Relaxed surfaces of Mn5Fe5Si6 (Amm2)

Miller indices refer to the conventional cell with roughly a = 4.7 Å, b = 11.7 Å, c = 6.9 Å. A slab's termination, or an adsorbate's site, needn't be the most stable one. Unless it was free, the lattice is the bulk crystal's, which may come from another functional.

A (100) slab (15 Fe, 15 Mn and 18 Si atoms, net moment 76.2 μB), relaxed in r2SCAN with the first 18 atoms held:
48
Lattice="6.8467 0 0 -3.3205 5.9876 0 0 0 28.3518" pbc="T T F"
Fe 4.346 3.445 11.831
Fe 0.905 5.471 11.831
Mn 2.447 1.451 13.001
Si 4.942 1.45 13.001
Mn 0.083 2.843 13.001
Si 2.275 3.863 13.001
Si -1.128 5.025 13.001
Mn 3.514 5.967 13.001
Fe 4.346 3.445 14.172
Fe 0.905 5.471 14.172
Mn 1.633 0.046 15.347
Mn -0.752 1.45 15.347
Si 3.576 1.49 15.347
Fe 1.737 2.95 15.347
Si -0.431 3.85 15.347
Si 2.948 5.005 15.347
Fe 4.346 3.445 16.521
Fe 0.905 5.471 16.521
Fe 4.328 3.48 7.254
Si 4.987 1.441 8.201
Si 2.237 3.878 8.215
Si -1.099 5.086 8.207
Mn 2.559 1.496 8.44
Mn 0.036 2.932 8.45
Mn 3.513 5.911 8.429
Fe 0.919 5.487 9.341
Fe 4.363 3.458 9.514
Mn 1.631 0.054 10.663
Mn -0.745 1.464 10.664
Si 3.615 1.466 10.679
Fe 1.716 2.904 10.662
Si -0.431 3.893 10.683
Si 2.921 4.999 10.667
Mn 2.459 1.431 17.681
Si 4.93 1.461 17.686
Mn 0.073 2.864 17.668
Si 2.304 3.854 17.668
Si -1.146 4.997 17.689
Mn 3.512 5.976 17.689
Fe 0.904 5.437 18.824
Fe 4.345 3.398 18.991
Fe 1.661 2.814 19.728
Mn 6.028 1.377 19.957
Mn -1.648 5.954 19.971
Si 3.562 1.491 20.129
Si -0.464 3.79 20.119
Si 2.953 4.928 20.07
Fe 0.899 5.42 21.083

A (100) slab (15 Fe, 15 Mn and 18 Si atoms, net moment 77.6 μB), relaxed in r2SCAN with the first 16 atoms held:
48
Lattice="6.8467 0 0 -3.3205 5.9876 0 0 0 27.1812" pbc="T T F"
Mn 2.447 1.451 11.831
Si 4.942 1.45 11.831
Mn 0.083 2.843 11.831
Si 2.275 3.863 11.831
Si -1.128 5.025 11.831
Mn 3.514 5.967 11.831
Fe 4.346 3.445 13.001
Fe 0.905 5.471 13.001
Mn 1.633 0.046 14.176
Mn -0.752 1.45 14.176
Si 3.576 1.49 14.176
Fe 1.737 2.95 14.176
Si -0.431 3.85 14.176
Si 2.948 5.005 14.176
Fe 4.346 3.445 15.351
Fe 0.905 5.471 15.351
Si 4.971 1.468 7.191
Si 2.269 3.853 7.195
Si -1.128 5.059 7.191
Mn 2.49 1.467 7.324
Mn 0.075 2.889 7.324
Mn 3.503 5.949 7.281
Fe 4.35 3.464 8.173
Fe 0.92 5.484 8.173
Si 3.619 1.489 9.505
Fe 1.735 2.945 9.548
Si -0.453 3.887 9.505
Si 2.938 4.989 9.496
Mn 1.627 0.069 9.572
Mn -0.729 1.457 9.572
Fe 4.344 3.444 10.625
Fe 0.905 5.469 10.625
Si 4.954 1.44 16.506
Si 2.269 3.853 16.489
Si -1.143 5.031 16.506
Mn 2.499 1.444 16.592
Mn 0.051 2.885 16.592
Mn 3.504 5.95 16.599
Fe 4.332 3.417 17.715
Fe 0.887 5.445 17.715
Fe 1.697 2.881 18.615
Mn 5.933 1.396 18.857
Mn -1.657 5.866 18.857
Si 2.932 4.979 19.02
Si 3.465 1.461 19.131
Si -0.402 3.739 19.131
Fe 4.305 3.419 20.033
Fe 0.902 5.423 20.033

A (011) slab (10 Fe, 10 Mn and 12 Si atoms, net moment 52.3 μB), relaxed in r2SCAN with the first 12 atoms held:
32
Lattice="4.6906 0 0 0 6.8467 0 0 0 25.113" pbc="T T F"
Mn 0 3.238 10.966
Fe 2.345 1.583 11.073
Fe 1.171 5.821 11.567
Fe 3.52 5.821 11.567
Si 0 1.045 11.985
Si 2.345 3.751 11.972
Si 2.345 0.373 13.128
Si 0 4.449 13.147
Fe 1.171 2.416 13.594
Fe 3.52 2.416 13.594
Mn 0 6.653 14.089
Mn 2.345 5.008 14.155
Si 2.345 4.023 7.025
Si 0 1.025 7.059
Mn 0 3.421 7.742
Fe 1.174 5.944 7.706
Fe 3.517 5.944 7.706
Mn 2.345 1.625 7.858
Mn 2.345 4.046 9.537
Si 0 5.145 9.548
Mn 0 0.839 9.556
Si 2.345 6.645 9.598
Mn 2.345 0.553 15.589
Si 0 1.65 15.583
Si 2.345 3.095 15.606
Mn 0 4.228 15.612
Fe 2.345 4.843 17.314
Mn 0 6.628 17.283
Fe 1.171 2.329 17.478
Fe 3.52 2.329 17.478
Si 2.345 0.377 18.078
Si 0 4.267 18.108

A (010) slab (10 Fe, 10 Mn and 12 Si atoms, net moment 52.6 μB), relaxed in r2SCAN:
32
Lattice="4.6906 0 0 0 6.9487 0 0 0 24.9343" pbc="T T F"
Si 0 6.775 6.985
Si 2.345 3.764 7.106
Fe 1.167 1.78 7.62
Fe 3.524 1.78 7.62
Mn 0 4.385 7.875
Mn 2.345 6.157 7.885
Mn 0 0.03 9.457
Si 2.345 1.1 9.518
Si 0 2.52 9.516
Fe 2.345 3.584 9.542
Mn 0 4.429 10.916
Mn 2.345 6.033 10.856
Fe 1.167 1.771 11.517
Fe 3.523 1.771 11.517
Si 2.345 3.83 11.883
Si 0 6.651 11.853
Si 2.345 0.355 13.051
Si 0 3.177 13.081
Fe 1.167 5.245 13.417
Fe 3.523 5.245 13.417
Mn 0 0.954 14.018
Mn 2.345 2.559 14.078
Fe 2.345 0.11 15.393
Si 2.345 4.575 15.416
Si 0 5.994 15.419
Mn 0 3.504 15.477
Mn 2.345 2.683 17.05
Mn 0 0.91 17.059
Fe 1.167 5.254 17.314
Fe 3.524 5.254 17.314
Si 2.345 0.29 17.828
Si 0 3.3 17.949

A (001) slab (20 Fe, 20 Mn and 24 Si atoms, net moment 103.1 μB), relaxed in r2SCAN with the first 26 atoms held:
64
Lattice="4.6906 0 0 0 11.7993 0 0 0 28.1507" pbc="T T F"
Mn 2.345 4.516 11.506
Mn 2.345 7.284 11.506
Si 0 0 11.647
Fe 1.171 1.997 12.337
Fe 3.52 1.997 12.337
Fe 1.171 9.802 12.337
Fe 3.52 9.802 12.337
Si 2.345 0 12.973
Mn 0 4.528 13.13
Mn 0 7.271 13.13
Si 2.345 3.575 13.737
Si 2.345 8.225 13.737
Mn 0 0 14.089
Fe 2.345 5.9 14.062
Si 0 2.377 14.396
Si 0 9.422 14.396
Mn 2.345 1.384 14.98
Mn 2.345 10.415 14.98
Si 0 5.9 15.121
Fe 1.171 3.903 15.812
Fe 3.52 3.903 15.812
Fe 1.171 7.897 15.812
Fe 3.52 7.897 15.812
Si 2.345 5.9 16.447
Mn 0 1.372 16.604
Mn 0 10.428 16.604
Mn 0 0 7.12
Si 0 2.415 7.432
Si 0 9.384 7.432
Mn 2.345 1.469 7.978
Mn 2.345 10.33 7.978
Si 0 5.9 8.166
Fe 1.167 3.886 8.898
Fe 3.524 3.886 8.898
Fe 1.167 7.913 8.898
Fe 3.524 7.913 8.898
Si 2.345 5.9 9.311
Mn 0 1.401 9.698
Mn 0 10.398 9.698
Si 2.345 2.329 10.253
Si 2.345 9.47 10.253
Fe 2.345 0 10.559
Mn 0 5.9 10.608
Si 0 3.541 10.939
Si 0 8.258 10.939
Si 2.345 2.355 17.203
Si 2.345 9.445 17.203
Fe 2.345 0 17.346
Mn 0 5.9 17.63
Si 0 3.521 17.871
Si 0 8.278 17.871
Mn 2.345 4.497 18.392
Mn 2.345 7.302 18.392
Si 0 0 18.834
Fe 1.176 2.007 19.235
Fe 3.514 2.007 19.235
Fe 1.176 9.792 19.235
Fe 3.514 9.792 19.235
Si 2.345 0 19.812
Mn 0 4.405 20.143
Mn 0 7.394 20.143
Fe 2.345 5.9 20.508
Si 2.345 3.504 20.645
Si 2.345 8.296 20.645
